Relaxed point defects in BiS2 (C2/m)

Each is one defect in a periodic cell, named by the atoms that it adds and removes. Nearby atoms may have rearranged, and its site needn't be the most stable one. Unless it was free, the lattice is the bulk crystal's, which may come from another functional.

One S vacancy (Bi20S39), relaxed in HSE06+D3(BJ):
59
Lattice="6.8729 0 -8.6519 8.7857 0 8.7616 -7.8293 -9.8957 -0.0548" pbc="T T T"
Bi 1.494 -5.913 -7.733
S 3.33 -3.957 -7.263
S 0.05 -7.99 -5.77
S 7.88 -1.906 -5.715
Bi 5.903 -4.004 -5.54
Bi 5.795 0 -5.482
S 2.488 -5.903 -4.614
S 2.418 -1.949 -4.6
S 4.467 -5.896 -4.071
S 4.417 -2.008 -4.12
Bi 0.938 -7.924 -3.362
Bi 1.027 -3.95 -3.28
Bi 8.768 -1.972 -3.307
S -0.894 -6.069 -3.11
S 6.936 -3.827 -3.055
S 6.82 0 -3.032
S 3.473 -7.852 -1.403
S 3.542 -3.964 -1.418
S 3.536 0 -1.448
S 11.302 -2.044 -1.349
Bi 13.026 0 -1.154
Bi -2.488 -7.916 -1.015
Bi 5.341 -1.979 -0.96
Bi 5.375 -5.971 -0.928
S 0.924 -5.964 -0.465
S 0.912 -1.998 -0.49
S 8.742 -7.898 -0.435
S 8.753 -3.932 -0.41
S 8.732 0 -0.379
S -0.946 -5.918 0.445
S -0.965 -1.931 0.407
S 6.864 -7.965 0.462
S 6.883 -3.978 0.5
S 6.858 0 0.521
Bi 2.421 0 0.929
Bi 2.427 -7.943 1.033
Bi 2.451 -3.983 0.974
Bi 10.256 -1.953 1.088
S -3.585 -7.919 1.366
S 4.286 -5.939 1.443
S 4.245 -1.977 1.421
S 12.105 0 1.406
S 0.947 -5.941 3.034
S 8.776 -3.954 3.089
S 8.772 0 3.123
Bi 6.86 -5.891 3.167
Bi -1.168 -8.069 3.327
Bi 6.661 -1.827 3.382
S 3.374 -7.947 4.107
S 3.445 -3.992 4.093
S 5.063 0 4.492
S 5.373 -7.887 4.587
S 5.423 -4 4.636
Bi 1.984 -5.946 5.427
Bi 9.727 0 5.572
S -0.042 -7.911 5.679
S 7.787 -1.985 5.733
S 4.498 -5.932 7.289
Bi 6.332 -3.924 7.779
